Relaxed surfaces of SnCa4Te5 (R-3m)

Miller indices refer to the conventional cell with roughly a = 4.5 Å, c = 55.0 Å. A slab's termination, or an adsorbate's site, needn't be the most stable one. Unless it was free, the lattice is the bulk crystal's, which may come from another functional.

A (0001) slab (4 Ca, 1 Sn and 5 Te atoms), relaxed in r2SCAN+rVV10 with the first 4 atoms held:
10
Lattice="4.4876 0 0 -2.2438 3.8864 0 0 0 31.5622" pbc="T T F"
Te 0 0 13.049
Ca 0 2.591 14.882
Te 2.244 1.295 16.714
Ca 0 0 18.546
Sn 0 0 7.798
Te 0 2.591 9.338
Ca 2.244 1.295 11.308
Te 0 2.591 20.286
Ca 2.244 1.295 22.226
Te 0 0 24.091

A (1 0 -1 10) slab (16 Ca, 4 Sn and 20 Te atoms), relaxed in r2SCAN+rVV10:
40
Lattice="4.4876 0 0 0 22.5095 0 0 0 24.5902" pbc="T T F"
Te 2.244 6.779 7.446
Te 2.244 20.376 7.44
Te 2.244 2.314 7.458
Te 2.244 11.249 7.48
Te 2.244 15.901 7.474
Ca 0 18.15 7.635
Ca 0 0.084 7.664
Ca 0 4.546 7.657
Ca 0 9.001 7.671
Sn 0 13.508 7.656
Sn 2.244 15.913 10.493
Ca 2.244 11.268 10.62
Te 0 13.54 10.631
Ca 2.244 20.337 10.645
Ca 2.244 2.305 10.658
Ca 2.244 6.784 10.653
Te 0 18.106 10.722
Te 0 0.053 10.776
Te 0 4.544 10.751
Te 0 9.022 10.759
Te 2.244 2.304 13.831
Te 2.244 6.782 13.839
Te 2.244 11.273 13.814
Ca 0 4.542 13.937
Ca 0 9.021 13.932
Ca 0 13.499 13.946
Te 2.244 15.73 13.868
Ca 0 0.058 13.971
Te 2.244 20.296 13.959
Sn 0 17.923 14.097
Ca 2.244 2.325 16.919
Ca 2.244 6.78 16.934
Ca 2.244 11.242 16.926
Sn 2.244 20.328 16.934
Ca 2.244 15.685 16.955
Te 0 0.077 17.111
Te 0 4.547 17.144
Te 0 9.012 17.133
Te 0 17.934 17.116
Te 0 13.46 17.15

A (10-17) slab (24 Ca, 6 Sn and 30 Te atoms), relaxed in r2SCAN+rVV10:
60
Lattice="8.9753 0 0 -2.2438 20.5205 0 0 0 25.479" pbc="T T F"
Sn -0.017 0.526 7.633
Te 2.212 2.387 7.82
Te 6.776 2.407 7.816
Ca 4.489 4.583 8.342
Ca 0.008 4.557 8.391
Te 2.256 6.77 8.53
Te 6.725 6.77 8.521
Ca 0.004 8.913 9.04
Ca 4.487 8.922 9.048
Te 2.243 11.136 9.223
Te 6.734 11.135 9.21
Ca -0.01 13.304 9.694
Ca 4.497 13.303 9.693
Te 2.243 15.519 9.852
Te 6.73 15.549 9.858
Ca 0.037 17.694 10.335
Ca 4.447 17.693 10.335
Te 6.731 19.952 10.461
Te 2.241 19.939 10.577
Sn 2.333 1.744 10.796
Sn 6.661 1.751 10.854
Te 4.488 3.932 11.341
Te -0.004 3.944 11.405
Ca 2.228 6.16 11.738
Ca 6.747 6.151 11.679
Te -0.014 8.396 12.089
Te 4.504 8.381 12.091
Ca 2.247 10.612 12.41
Ca 6.729 10.617 12.413
Te 0.002 12.836 12.74
Te 4.486 12.837 12.739
Ca 2.241 15.061 13.069
Ca 6.734 15.056 13.066
Te -0.016 17.292 13.388
Te 4.502 17.277 13.39
Ca 2.259 19.512 13.741
Ca 6.716 19.522 13.8
Te 2.243 1.22 14.138
Te 6.736 1.209 14.074
Sn 0.07 3.402 14.625
Sn 4.398 3.408 14.683
Te 2.247 5.734 14.902
Te 6.732 5.72 15.018
Ca 0.04 7.979 15.144
Ca 4.45 7.978 15.144
Te 6.733 10.124 15.621
Te 2.245 10.154 15.627
Ca -0.01 12.37 15.786
Ca 4.497 12.369 15.785
Te 2.245 14.537 16.256
Te 6.729 14.538 16.269
Ca 0 16.751 16.431
Ca 4.484 16.759 16.439
Te 2.231 18.903 16.949
Te 6.738 18.903 16.958
Ca 2.242 0.57 17.137
Ca 6.724 0.595 17.088
Te -0.044 2.745 17.663
Te 4.519 2.765 17.659
Sn 6.748 4.626 17.846

A (10-14) slab (12 Ca, 3 Sn and 15 Te atoms), relaxed in r2SCAN+rVV10:
30
Lattice="4.4876 0 0 0 19.1235 0 0 0 28.5012" pbc="T T F"
Te 0 18.558 7.337
Ca 2.244 1.34 8.294
Te 0 3.472 8.951
Ca 2.244 5.485 9.829
Sn 0 17.472 9.887
Te 0 7.609 10.458
Te 2.244 19.12 11.175
Ca 2.244 9.624 11.366
Ca 0 2.274 11.902
Te 0 11.76 11.997
Te 2.244 4.333 12.696
Ca 2.244 13.769 12.916
Ca 0 6.426 13.474
Te 0 15.885 13.649
Te 2.244 8.509 14.251
Sn 2.244 18.07 14.251
Te 0 1.133 14.852
Ca 0 10.591 15.027
Ca 2.244 3.249 15.585
Te 2.244 12.684 15.805
Te 0 5.258 16.504
Ca 0 14.743 16.599
Ca 2.244 7.393 17.135
Te 2.244 17.021 17.326
Te 0 9.408 18.043
Sn 0 18.669 18.614
Ca 2.244 11.532 18.672
Te 0 13.545 19.55
Ca 2.244 15.677 20.207
Te 0 17.583 21.164
